Relaxed point defects in GaIn4Na5Mg10Te20 (Pmn21)

Each is one defect in a periodic cell, named by the atoms that it adds and removes. Nearby atoms may have rearranged, and its site needn't be the most stable one. Unless it was free, the lattice is the bulk crystal's, which may come from another functional.

Na in place of one Te atom (Ga4In16Mg40Na21Te79, charge -1), relaxed in r2SCAN+rVV10:
160
Lattice="0 7.8857 -7.5256 0 7.8857 7.5256 47.4054 0 0" pbc="T T T"
Na 13.491 9.613 -5.225
Te 23.631 6.268 -4.947
Te 16.647 10.422 -4.833
Te 26.09 10.542 -4.789
Te 21.256 10.554 -4.778
Te 4.746 6.307 -4.731
Te 33.146 6.279 -4.699
Te 42.704 6.278 -4.691
Te 30.653 10.544 -4.729
Te 35.661 10.527 -4.711
Te 40.242 10.508 -4.687
Te 2.189 10.571 -4.711
Te 7.362 10.593 -4.696
Te 45.321 10.568 -4.713
Te 14.221 6.571 -4.601
Te 9.586 7.034 -4.568
Te 18.867 6.474 -4.488
Te 28.364 6.583 -4.521
Te 37.931 6.57 -4.478
Te 0.027 6.83 -4.493
Mg 21.289 5.21 -3.85
Mg 7.331 5.546 -3.851
Na 4.816 9.214 -3.853
In 19.006 9.223 -3.854
Mg 16.436 5.115 -3.794
Mg 25.977 5.27 -3.794
Mg 30.716 5.256 -3.754
Mg 45.168 5.314 -3.75
Mg 11.778 5.581 -3.77
Na 23.674 9.053 -3.792
Na 33.143 9.144 -3.778
Na 42.811 9.159 -3.766
In 28.358 9.288 -3.77
Ga 0.057 9.379 -3.761
In 10.101 9.934 -3.849
Mg 35.561 5.245 -3.734
Mg 40.294 5.232 -3.73
Mg 2.321 5.328 -3.748
In 37.943 9.271 -3.717
Na 15.975 8.24 -2.693
Mg 11.909 2.812 -1.522
Te 0.041 1.646 -1.127
Te 6.87 5.205 -1.099
Te 21.581 5.174 -1.057
Te 0.037 9.536 -1.128
Te 9.475 1.603 -0.96
Te 28.365 1.615 -0.966
Te 18.962 1.666 -0.966
Te 30.842 5.25 -0.962
Te 44.968 5.236 -0.958
Te 2.41 5.29 -0.959
Te 25.815 5.26 -0.987
Te 16.475 5.408 -0.996
Te 11.74 5.461 -0.974
Te 18.889 9.278 -1.014
Te 9.451 9.4 -1.005
Te 28.354 9.496 -0.974
Te 11.804 12.895 -1.034
Te 16.777 12.946 -0.994
Te 21.449 13.114 -0.997
Te 25.783 13.076 -1.025
Te 35.408 13.118 -0.951
Te 44.973 13.126 -0.951
Te 2.447 13.169 -0.984
Te 6.996 13.202 -1.025
Te 30.822 13.151 -0.951
Te 37.926 1.604 -0.921
Te 35.416 5.24 -0.946
Te 40.409 5.236 -0.939
Te 37.924 9.487 -0.921
Te 40.409 13.125 -0.934
Te 23.673 1.076 -0.816
Te 14.177 1.531 -0.76
Te 23.611 8.994 -0.761
Te 4.756 9.273 -0.785
Te 33.141 1.31 -0.732
Te 42.707 1.31 -0.707
Te 4.759 1.359 -0.727
Te 33.137 9.197 -0.731
Te 42.705 9.196 -0.714
Te 14.122 9.181 -0.516
Mg 25.911 2.617 -0.057
Mg 16.543 2.783 -0.126
Ga 23.654 6.434 -0.056
Mg 21.263 10.463 -0.107
Mg 7.17 10.595 -0.067
In 14.256 14.288 -0.131
Ga 23.638 14.275 -0.079
Mg 21.435 2.581 -0.048
Mg 30.774 2.645 0.009
Mg 35.501 2.636 0.027
Mg 40.346 2.636 0.045
Mg 45.094 2.632 0.011
Mg 2.401 2.679 0.002
Na 19.11 6.466 0.01
In 33.125 6.495 0.03
In 42.696 6.493 0.037
In 4.707 6.582 -0.024
Na 28.324 6.632 -0.025
Na 37.915 6.626 0.014
Na 9.191 6.655 0.007
Na 47.388 6.748 0.004
Mg 25.9 10.473 -0.028
Mg 30.762 10.537 -0.004
Mg 35.499 10.518 0.028
Mg 40.344 10.521 0.042
Mg 45.089 10.52 0.014
Mg 2.402 10.567 -0.015
In 4.734 14.425 0.01
In 33.122 14.378 0.03
In 42.699 14.378 0.042
Na 9.524 14.504 -0.032
Na 28.255 14.502 -0.043
Na 37.903 14.513 0.005
Na 0.016 14.624 -0.002
Na 19.016 14.592 0.012
Mg 7.106 2.707 0.092
In 14.101 6.428 0.119
Mg 16.567 10.476 0.11
Mg 11.693 10.455 0.159
Te 23.608 6.259 2.586
Te 21.135 10.508 2.686
Te 7.258 10.777 2.727
Te 13.983 5.728 2.847
Te 33.142 6.282 2.827
Te 42.696 6.275 2.831
Te 4.678 6.456 2.78
Te 26.083 10.55 2.764
Te 30.646 10.543 2.785
Te 35.659 10.528 2.816
Te 40.24 10.507 2.835
Te 2.152 10.583 2.797
Te 45.304 10.565 2.817
Te 16.497 10.377 2.89
Te 9.414 6.61 2.983
Te 18.856 6.568 3.002
Te 28.361 6.586 3.017
Te 0.002 6.821 3.037
Te 11.759 10.648 3.04
Te 37.926 6.572 3.056
Mg 7.04 5.285 3.706
Mg 21.229 5.277 3.739
Mg 25.97 5.255 3.708
Na 14.075 8.674 3.713
Na 23.603 9.085 3.66
Na 33.134 9.15 3.745
Na 4.785 9.354 3.742
Mg 11.44 4.817 3.808
Mg 16.586 5.074 3.819
Mg 35.556 5.243 3.788
Mg 40.289 5.233 3.801
Mg 2.315 5.334 3.751
Mg 30.715 5.258 3.783
Mg 45.15 5.308 3.781
Na 42.796 9.151 3.768
In 9.349 9.304 3.775
In 18.894 9.266 3.779
In 28.357 9.29 3.766
In 37.941 9.274 3.809
Ga 0.04 9.372 3.763

Na in place of one Te atom (Ga4In16Mg40Na21Te79, charge +2, atomic moments summing to 0.5 μB), loosely relaxed in r2SCAN+rVV10:
160
Lattice="0 7.8857 -7.5256 0 7.8857 7.5256 47.4054 0 0" pbc="T T T"
Te 23.705 6.364 -4.937
Te 33.172 6.345 -4.788
Te 42.704 6.398 -4.757
Te 21.09 10.594 -4.794
Te 26.108 10.57 -4.791
Te 30.662 10.583 -4.812
Te 35.702 10.589 -4.811
Te 40.267 10.569 -4.769
Te 45.457 10.654 -4.806
Te 4.649 6.098 -4.676
Te 14.294 6.082 -4.647
Te 28.404 6.616 -4.59
Te 37.951 6.633 -4.591
Te 18.941 6.661 -4.63
Te 0.058 6.917 -4.629
Te 2.311 10.684 -4.633
Te 16.518 10.665 -4.594
Te 7.269 10.782 -4.509
Te 11.634 10.813 -4.513
Te 9.47 6.414 -4.249
Na 14.034 8.937 -4.212
Na 4.799 8.964 -4.171
Na 33.176 9.217 -3.873
Na 42.842 9.292 -3.88
Mg 6.982 4.972 -3.76
Mg 11.95 4.964 -3.751
Mg 26.067 5.29 -3.837
Mg 30.775 5.294 -3.821
Mg 35.58 5.304 -3.832
Mg 40.28 5.295 -3.825
Mg 21.375 5.375 -3.818
Mg 45.119 5.44 -3.824
Na 23.63 9.18 -3.847
In 28.406 9.308 -3.819
In 37.959 9.322 -3.807
Ga 0.1 9.433 -3.767
Mg 16.792 5.182 -3.711
Mg 2.121 5.278 -3.737
In 9.464 9.168 -3.655
In 18.889 9.319 -3.71
Mg 5.118 12.119 -2.952
Mg 13.884 12.061 -2.96
Te 2.8 12.967 -1.271
Te 0.073 1.558 -1.159
Te 0.033 9.589 -1.151
Te 16.181 12.954 -1.234
Te 28.387 1.643 -1.03
Te 37.96 1.643 -1.019
Te 6.947 5.096 -0.962
Te 12.006 5.084 -0.955
Te 21.544 5.219 -1.027
Te 25.804 5.25 -1.03
Te 2.379 5.253 -0.951
Te 30.864 5.29 -1.035
Te 35.433 5.274 -1.048
Te 40.442 5.284 -1.034
Te 45.005 5.265 -1.049
Te 28.388 9.535 -1.03
Te 37.954 9.539 -1.018
Te 6.995 13.09 -1.015
Te 11.988 13.06 -1.04
Te 21.543 13.128 -0.952
Te 25.78 13.138 -1.028
Te 30.871 13.173 -1.034
Te 35.434 13.164 -1.044
Te 40.471 13.169 -1.036
Te 45.008 13.183 -0.974
Te 18.918 1.527 -0.933
Te 16.588 5.233 -0.923
Te 14.169 9.138 -0.933
Te 4.769 9.166 -0.917
Te 9.465 9.544 -0.865
Te 18.961 9.533 -0.934
Te 23.658 1.122 -0.789
Te 33.169 1.349 -0.828
Te 42.739 1.381 -0.783
Te 23.666 8.979 -0.805
Te 33.169 9.228 -0.832
Te 42.733 9.227 -0.821
Te 9.462 1.374 -0.719
Te 4.756 1.334 -0.48
Na 9.472 6.6 -0.543
Te 14.179 1.302 -0.449
Na 18.889 14.339 -0.212
Na 0.187 14.456 -0.188
Mg 21.396 2.59 -0.061
Mg 30.815 2.684 -0.074
Mg 35.526 2.676 -0.072
Mg 45.105 2.66 -0.087
Ga 23.691 6.43 -0.074
In 33.155 6.534 -0.058
In 42.705 6.53 -0.052
Na 28.345 6.658 -0.102
Na 37.914 6.672 -0.106
Na 47.326 6.805 -0.068
Mg 25.972 10.506 -0.061
Mg 30.821 10.567 -0.074
Mg 35.518 10.565 -0.069
In 33.156 14.426 -0.055
Na 28.343 14.53 -0.115
Na 37.934 14.544 -0.106
Mg 25.978 2.627 -0.049
Mg 40.334 2.695 -0.024
In 14.259 6.433 -0.021
In 4.701 6.454 -0.035
Na 19.14 6.668 -0.035
Mg 2.4 10.438 -0.018
Mg 16.525 10.413 0.008
Mg 21.471 10.501 -0.007
Mg 40.348 10.568 -0.046
Mg 45.019 10.579 -0.028
Ga 23.698 14.358 -0.039
In 42.696 14.462 -0.019
Mg 2.303 2.67 0.075
Mg 16.61 2.656 0.123
Mg 7.025 10.511 0.11
Mg 11.919 10.492 0.094
In 4.778 14.398 0.116
In 14.182 14.357 0.14
Mg 7.144 2.602 0.251
Mg 11.785 2.589 0.254
Na 9.504 14.276 0.272
Te 23.714 6.302 2.562
Te 33.173 6.329 2.734
Te 42.692 6.341 2.743
Te 26.11 10.574 2.723
Te 30.676 10.583 2.715
Te 35.695 10.589 2.719
Te 40.271 10.577 2.737
Te 4.713 6.395 2.771
Te 14.22 6.381 2.787
Te 11.787 10.228 2.843
Te 16.652 10.495 2.788
Te 2.176 10.563 2.77
Te 21.243 10.642 2.784
Te 45.313 10.682 2.777
Te 28.412 6.631 2.94
Te 37.941 6.644 2.935
Te 47.247 6.924 2.948
Te 7.107 10.223 2.857
Te 19.17 6.687 2.995
Mg 2.141 5.556 3.443
Mg 16.777 5.521 3.468
Mg 26.088 5.29 3.688
Mg 30.774 5.291 3.707
Mg 35.581 5.301 3.699
Mg 40.258 5.293 3.697
Na 23.707 9.094 3.701
Na 33.181 9.193 3.658
Na 42.767 9.213 3.696
In 28.41 9.325 3.705
In 37.964 9.337 3.715
Ga 47.393 9.446 3.718
Mg 21.479 5.246 3.791
Mg 45.035 5.33 3.781
In 19.014 9.365 3.784
Na 4.527 9.16 4.033
Na 14.31 9.12 4.071
In 9.45 10.714 4.356
Na 9.46 4.736 4.451

Na in place of one Ga atom (Ga3In16Mg40Na21Te80, charge -2), relaxed in r2SCAN+rVV10:
160
Lattice="0 7.8857 -7.5256 0 7.8857 7.5256 47.4054 0 0" pbc="T T T"
Te 23.701 6.269 -4.902
Te 4.713 6.196 -4.764
Te 42.689 6.198 -4.763
Te -0.002 6.482 -4.768
Te 14.254 6.288 -4.7
Te 33.15 6.285 -4.702
Te 7.119 10.476 -4.708
Te 16.721 10.525 -4.721
Te 21.271 10.531 -4.733
Te 26.129 10.532 -4.733
Te 30.682 10.525 -4.722
Te 40.285 10.476 -4.708
Te 11.753 10.555 -4.732
Te 35.651 10.553 -4.733
Te 9.5 6.615 -4.51
Te 19.001 6.575 -4.499
Te 28.402 6.574 -4.499
Te 37.905 6.614 -4.511
Na 0.017 9.322 -3.952
Mg 2.179 5.177 -3.895
Mg 45.223 5.174 -3.896
Mg 11.794 5.25 -3.764
Mg 21.353 5.25 -3.772
Mg 35.611 5.249 -3.765
Mg 26.05 5.25 -3.771
Na 4.496 9.045 -3.767
Na 14.19 9.143 -3.779
Na 23.7 9.055 -3.779
Na 33.212 9.141 -3.78
Na 42.915 9.05 -3.767
In 9.425 9.315 -3.754
In 37.979 9.314 -3.755
Mg 16.627 5.246 -3.728
Mg 30.777 5.245 -3.729
Mg 7.099 5.293 -3.731
Mg 40.305 5.29 -3.734
In 18.986 9.272 -3.741
In 28.416 9.273 -3.741
Te -0.004 1.696 -1.11
Te 2.464 5.328 -1.096
Te 44.937 5.326 -1.096
Te 37.915 1.621 -0.95
Te 7.007 5.228 -0.959
Te 11.986 5.248 -0.967
Te 21.581 5.215 -0.967
Te 25.824 5.216 -0.966
Te 35.417 5.247 -0.969
Te 40.397 5.229 -0.962
Te 0 9.449 -1.003
Te 9.509 9.489 -0.961
Te 37.895 9.488 -0.961
Te 2.508 13.041 -1.032
Te 44.898 13.044 -1.033
Te 7.041 13.142 -1.01
Te 11.989 13.128 -0.963
Te 21.581 13.1 -0.967
Te 25.823 13.102 -0.966
Te 35.416 13.126 -0.964
Te 40.363 13.143 -1.011
Te 9.488 1.62 -0.946
Te 19.006 1.601 -0.948
Te 28.397 1.601 -0.95
Te 30.852 5.249 -0.947
Te 16.553 5.251 -0.946
Te 19.006 9.486 -0.949
Te 28.397 9.486 -0.949
Te 16.554 13.136 -0.947
Te 30.849 13.134 -0.948
Te 4.764 1.262 -0.833
Te 42.64 1.266 -0.824
Te 23.702 1.085 -0.742
Te 14.253 1.307 -0.725
Te 33.149 1.305 -0.726
Te 23.702 8.97 -0.746
Te 4.708 9.245 -0.736
Te 14.253 9.194 -0.745
Te 33.148 9.193 -0.746
Te 42.698 9.248 -0.739
Na 0.001 14.567 -0.217
Mg 2.413 2.741 -0.081
Mg 44.99 2.743 -0.072
Mg 7.038 10.549 -0.061
Mg 40.367 10.548 -0.064
Mg 6.997 2.628 0.016
Mg 11.856 2.646 0.019
Mg 16.577 2.647 0.011
Mg 21.427 2.588 0.004
Mg 25.978 2.588 0.004
Mg 30.825 2.646 0.01
Mg 35.546 2.644 0.018
Mg 40.403 2.631 0.015
Ga 23.702 6.419 -0.013
In 4.686 6.543 -0.009
In 14.236 6.499 0.028
In 33.167 6.499 0.026
In 42.718 6.546 -0.013
Na 9.439 6.639 -0.019
Na 19.06 6.613 -0.018
Na 28.345 6.613 -0.018
Na 37.964 6.636 -0.021
Mg 11.86 10.528 0.039
Mg 16.575 10.53 0.005
Mg 21.427 10.473 0.003
Mg 25.976 10.474 0.003
Mg 30.827 10.529 0.006
Mg 35.542 10.526 0.036
Ga 23.702 14.305 -0.012
In 4.688 14.355 -0.019
In 14.237 14.379 0.034
In 33.166 14.377 0.032
In 42.715 14.356 -0.018
Na 9.451 14.534 -0.014
Na 19.06 14.5 -0.018
Na 28.345 14.5 -0.017
Na 37.952 14.535 -0.016
Na -0.004 6.699 0.094
Mg 2.216 10.482 0.1
Mg 45.189 10.483 0.098
Te 2.419 2.828 2.596
Te 45.01 2.824 2.605
Te 23.702 6.267 2.624
Te 7.318 10.619 2.73
Te 40.093 10.616 2.728
Te 14.26 6.288 2.821
Te 33.144 6.286 2.819
Te 4.804 6.473 2.784
Te 42.601 6.467 2.779
Te 11.794 10.526 2.819
Te 16.732 10.533 2.799
Te 21.28 10.533 2.791
Te 26.125 10.533 2.791
Te 30.67 10.532 2.8
Te 35.609 10.525 2.816
Te 2.183 10.389 2.883
Te 45.218 10.386 2.881
Te 9.491 6.578 3.012
Te 19.003 6.574 3.027
Te 28.401 6.575 3.027
Te 37.913 6.578 3.01
Te 0 6.729 3.139
Mg 7.05 5.227 3.74
Mg 40.352 5.228 3.739
Mg 2.382 5.281 3.681
Mg 45.023 5.28 3.679
Na 4.792 9.3 3.701
Na 42.615 9.29 3.713
Mg 16.63 5.24 3.795
Mg 21.353 5.248 3.754
Mg 26.051 5.249 3.754
Mg 30.774 5.241 3.794
Mg 11.802 5.261 3.765
Mg 35.602 5.26 3.763
Na 14.233 9.129 3.776
Na 23.702 9.052 3.751
Na 33.17 9.127 3.775
Ga -0.001 9.277 3.811
In 9.462 9.27 3.789
In 18.993 9.274 3.784
In 28.41 9.274 3.783
In 37.943 9.272 3.784

Na in place of one Ga atom (Ga3In16Mg40Na21Te80, charge -1, atomic moments summing to 0.5 μB), relaxed in r2SCAN+rVV10:
160
Lattice="0 7.8857 -7.5256 0 7.8857 7.5256 47.4054 0 0" pbc="T T T"
Te 0 6.086 -5.073
Te 23.702 6.267 -4.885
Te 14.238 6.288 -4.699
Te 33.167 6.286 -4.701
Te 4.67 6.386 -4.713
Te 42.735 6.385 -4.714
Te 7.103 10.49 -4.686
Te 16.713 10.524 -4.71
Te 21.264 10.527 -4.715
Te 26.138 10.527 -4.717
Te 30.69 10.523 -4.71
Te 40.303 10.49 -4.687
Te 11.689 10.553 -4.731
Te 35.717 10.553 -4.735
Te 9.469 6.589 -4.508
Te 18.996 6.569 -4.482
Te 28.409 6.569 -4.484
Te 37.937 6.589 -4.511
Mg 2.253 5.104 -3.95
Mg 45.153 5.104 -3.948
Na 4.271 9.339 -3.919
Na 43.136 9.338 -3.921
Mg 21.356 5.246 -3.753
Mg 26.049 5.245 -3.754
Mg 7.048 5.285 -3.793
Mg 11.799 5.254 -3.754
Mg 35.607 5.254 -3.756
Mg 40.357 5.285 -3.794
Na 23.7 9.059 -3.757
Na 14.175 9.158 -3.793
Na 33.23 9.157 -3.796
Mg 16.625 5.24 -3.725
Mg 30.779 5.238 -3.729
In 9.4 9.28 -3.731
In 18.983 9.266 -3.725
In 28.419 9.265 -3.727
In 38.005 9.28 -3.733
Na 0.005 8.574 -3.627
Te 0 1.677 -1.175
Te 2.383 5.413 -1.15
Te 45.022 5.413 -1.149
Te 44.825 13.04 -1.052
Te 9.444 1.631 -0.959
Te 37.961 1.632 -0.96
Te 11.976 5.244 -0.963
Te 35.429 5.245 -0.964
Te 6.991 5.259 -1.012
Te 40.414 5.259 -1.013
Te 2.577 13.041 -1.049
Te 11.984 13.124 -0.97
Te 35.418 13.123 -0.973
Te 7.018 13.213 -0.983
Te 40.386 13.215 -0.984
Te 18.998 1.6 -0.934
Te 28.404 1.601 -0.936
Te 16.543 5.247 -0.938
Te 21.582 5.212 -0.948
Te 25.822 5.213 -0.95
Te 30.86 5.244 -0.942
Te 9.454 9.513 -0.943
Te 18.999 9.485 -0.934
Te 28.403 9.485 -0.936
Te 37.951 9.514 -0.945
Te -0.001 9.599 -0.93
Te 16.546 13.132 -0.937
Te 21.582 13.099 -0.948
Te 25.821 13.098 -0.949
Te 30.856 13.132 -0.939
Te 4.685 9.262 -0.842
Te 42.718 9.264 -0.843
Te 23.702 1.077 -0.728
Te 14.232 1.308 -0.722
Te 33.173 1.307 -0.724
Te 4.679 1.389 -0.679
Te 42.727 1.388 -0.68
Te 23.701 8.961 -0.725
Te 14.236 9.188 -0.746
Te 33.168 9.19 -0.749
Na -0.002 14.517 -0.483
Mg 2.297 2.843 -0.129
Mg 45.109 2.842 -0.127
In 4.683 6.567 -0.115
In 42.723 6.568 -0.116
Mg 7.002 10.589 -0.058
Mg 40.402 10.59 -0.059
Mg 11.843 2.642 0.014
Mg 16.575 2.642 0.025
Mg 21.428 2.584 0.021
Mg 25.975 2.585 0.02
Mg 30.829 2.64 0.023
Mg 35.561 2.642 0.011
Mg 7.028 2.693 0.043
Mg 40.378 2.692 0.041
Ga 23.702 6.413 0.006
In 14.241 6.494 0.033
In 33.162 6.494 0.029
Na 9.45 6.646 -0.032
Na 19.063 6.611 -0.001
Na 28.342 6.61 -0.005
Na 37.955 6.648 -0.034
Mg 11.857 10.524 0.017
Mg 16.572 10.524 0.02
Mg 21.428 10.47 0.02
Mg 25.974 10.47 0.021
Mg 30.83 10.523 0.017
Mg 35.547 10.523 0.015
Ga 23.702 14.302 0.007
In 4.692 14.438 0.027
In 14.243 14.378 0.034
In 33.161 14.377 0.033
In 42.712 14.438 0.027
Na 9.495 14.547 -0.008
Na 19.064 14.498 -0.002
Na 28.34 14.498 -0.003
Na 37.906 14.547 -0.012
Na -0.001 6.825 0.133
Mg 2.29 10.506 0.135
Mg 45.114 10.507 0.135
Te 1.708 2.866 2.569
Te 45.702 2.865 2.57
Te 23.702 6.252 2.638
Te 4.729 6.2 2.674
Te 42.676 6.2 2.672
Te 40.267 10.558 2.75
Te 14.239 6.279 2.825
Te 33.165 6.28 2.822
Te 11.728 10.54 2.801
Te 16.709 10.524 2.813
Te 21.268 10.528 2.81
Te 26.131 10.526 2.811
Te 30.69 10.523 2.81
Te 35.675 10.539 2.8
Te 7.136 10.559 2.751
Te 2.3 10.3 2.904
Te 45.106 10.301 2.903
Te 9.46 6.613 3.005
Te 18.994 6.573 3.044
Te 28.409 6.572 3.041
Te 37.944 6.612 3.003
Te 0 6.815 3.139
Mg 2.284 5.307 3.707
Mg 45.123 5.305 3.705
Ga 0 9.371 3.748
Mg 7.098 5.233 3.757
Mg 16.629 5.238 3.802
Mg 21.351 5.244 3.773
Mg 26.052 5.244 3.773
Mg 30.776 5.238 3.8
Mg 40.308 5.233 3.756
Mg 11.786 5.269 3.763
Mg 35.617 5.269 3.76
Na 4.795 8.961 3.846
Na 23.698 9.04 3.763
Na 42.61 8.962 3.844
Na 14.196 9.138 3.766
Na 33.205 9.138 3.763
In 9.4 9.319 3.767
In 18.983 9.272 3.8
In 28.417 9.27 3.797
In 38.003 9.318 3.765

Na in place of one In atom (Ga4In15Mg40Na21Te80, charge -2), relaxed in r2SCAN+rVV10:
160
Lattice="0 7.8857 -7.5256 0 7.8857 7.5256 47.4054 0 0" pbc="T T T"
Te 23.698 6.18 -4.952
Te 21.419 10.607 -4.863
Te 16.542 10.607 -4.847
Te 14.243 6.21 -4.745
Te 4.695 6.28 -4.713
Te 33.185 6.275 -4.706
Te 42.703 6.285 -4.717
Te 7.135 10.532 -4.716
Te 11.748 10.498 -4.724
Te 26.104 10.479 -4.732
Te 30.714 10.544 -4.733
Te 35.682 10.528 -4.726
Te 40.248 10.525 -4.715
Te 2.111 10.553 -4.733
Te 45.272 10.559 -4.733
Te 18.994 6.415 -4.624
Te 9.447 6.602 -4.513
Te 28.431 6.59 -4.515
Te 37.948 6.583 -4.503
Te -0.002 6.805 -4.509
Mg 21.247 5.161 -3.877
Na 18.979 9.276 -3.868
Mg 7.153 5.24 -3.766
Mg 16.751 5.157 -3.844
Mg 30.726 5.239 -3.759
Mg 40.289 5.246 -3.754
Mg 2.292 5.297 -3.754
Mg 26.009 5.275 -3.765
Mg 45.144 5.301 -3.77
Na 23.562 8.973 -3.808
Na 4.655 9.15 -3.784
Na 14.329 9.069 -3.789
Na 33.152 9.131 -3.778
Na 42.77 9.156 -3.785
In 9.469 9.298 -3.751
In 28.39 9.292 -3.761
Ga 0 9.354 -3.781
Mg 35.569 5.247 -3.741
Mg 11.862 5.282 -3.736
In 37.95 9.279 -3.735
Te 47.396 1.619 -1.147
Te 21.613 5.269 -1.058
Te 47.397 9.505 -1.147
Te 19.001 1.649 -0.966
Te 28.407 1.621 -0.962
Te 2.429 5.238 -0.969
Te 6.985 5.246 -0.966
Te 11.971 5.231 -0.965
Te 25.847 5.208 -0.982
Te 35.442 5.233 -0.958
Te 40.416 5.244 -0.963
Te 44.965 5.243 -0.978
Te 16.518 5.29 -1.043
Te 30.869 5.253 -0.959
Te 9.451 9.487 -0.958
Te 28.423 9.488 -0.967
Te 2.427 13.122 -0.97
Te 6.987 13.131 -0.961
Te 11.953 13.126 -0.993
Te 16.51 13.096 -1.011
Te 21.62 13.071 -1.026
Te 25.865 13.107 -1.012
Te 30.868 13.136 -0.955
Te 35.443 13.119 -0.958
Te 40.416 13.13 -0.962
Te 44.965 13.128 -0.978
Te 9.461 1.613 -0.945
Te 37.944 1.603 -0.943
Te 19.005 9.507 -0.924
Te 37.944 9.489 -0.943
Te 23.73 1.053 -0.791
Te 14.209 1.274 -0.808
Te 23.688 9.003 -0.78
Te 14.265 9.225 -0.751
Te 4.702 1.308 -0.734
Te 33.175 1.296 -0.742
Te 42.697 1.314 -0.738
Te 4.706 9.198 -0.74
Te 33.173 9.185 -0.744
Te 42.697 9.2 -0.74
Ga 23.688 6.463 -0.058
Mg 11.941 10.525 -0.059
Mg 25.913 10.483 -0.078
Ga 23.685 14.282 -0.051
Na 19.07 14.502 -0.07
Mg 2.364 2.632 -0.018
Mg 7.099 2.645 0.031
Mg 11.957 2.63 0.004
Mg 25.896 2.586 -0.006
Mg 30.777 2.642 0.014
Mg 35.5 2.63 0.005
Mg 40.337 2.644 0.023
Mg 45.067 2.639 -0.009
Mg 16.574 2.714 0.002
Mg 21.446 2.671 -0.015
In 4.731 6.499 0.019
In 14.292 6.529 0.007
In 33.134 6.488 0.025
In 42.693 6.501 0.018
Na 9.536 6.633 -0.018
Na 28.288 6.626 -0.023
Na 37.909 6.634 -0.015
Na 0.012 6.716 -0.022
Na 19.073 6.68 -0.041
Mg 2.365 10.517 -0.02
Mg 7.103 10.531 0.044
Mg 30.775 10.527 0.031
Mg 35.5 10.515 0.003
Mg 40.338 10.529 0.023
Mg 45.068 10.524 -0.008
In 4.73 14.38 0.022
In 14.294 14.364 -0.003
In 33.133 14.37 0.027
In 42.694 14.386 0.017
Na 9.537 14.524 -0.019
Na 28.288 14.525 -0.029
Na 37.909 14.52 -0.013
Na 0.011 14.602 -0.021
Mg 16.735 10.52 0.09
Mg 21.303 10.47 0.071
Te 23.767 6.393 2.576
Te 11.611 10.607 2.729
Te 26.236 10.594 2.715
Te 4.69 6.285 2.812
Te 33.192 6.275 2.818
Te 42.702 6.285 2.81
Te 14.177 6.409 2.798
Te 21.34 10.403 2.847
Te 7.118 10.515 2.824
Te 30.729 10.521 2.812
Te 35.687 10.532 2.797
Te 40.249 10.525 2.81
Te 2.106 10.557 2.79
Te 45.27 10.56 2.793
Te 16.652 10.405 2.86
Te 19.001 6.525 3.034
Te 9.455 6.575 3.018
Te 28.416 6.562 3.019
Te 37.949 6.582 3.021
Te -0.004 6.806 3.016
Mg 16.596 5.196 3.694
Mg 21.417 5.204 3.658
Mg 25.969 5.217 3.724
Na 4.635 9.153 3.75
Na 14.093 9.228 3.728
Na 42.769 9.157 3.742
Ga -0.002 9.355 3.744
Mg 7.144 5.248 3.764
Mg 11.892 5.231 3.759
Mg 35.572 5.244 3.786
Mg 40.288 5.246 3.772
Mg 2.288 5.295 3.771
Mg 30.733 5.251 3.769
Mg 45.144 5.301 3.756
Na 23.826 9.118 3.755
Na 33.173 9.126 3.751
In 18.999 9.212 3.786
In 9.454 9.271 3.79
In 28.397 9.262 3.773
In 37.951 9.28 3.79
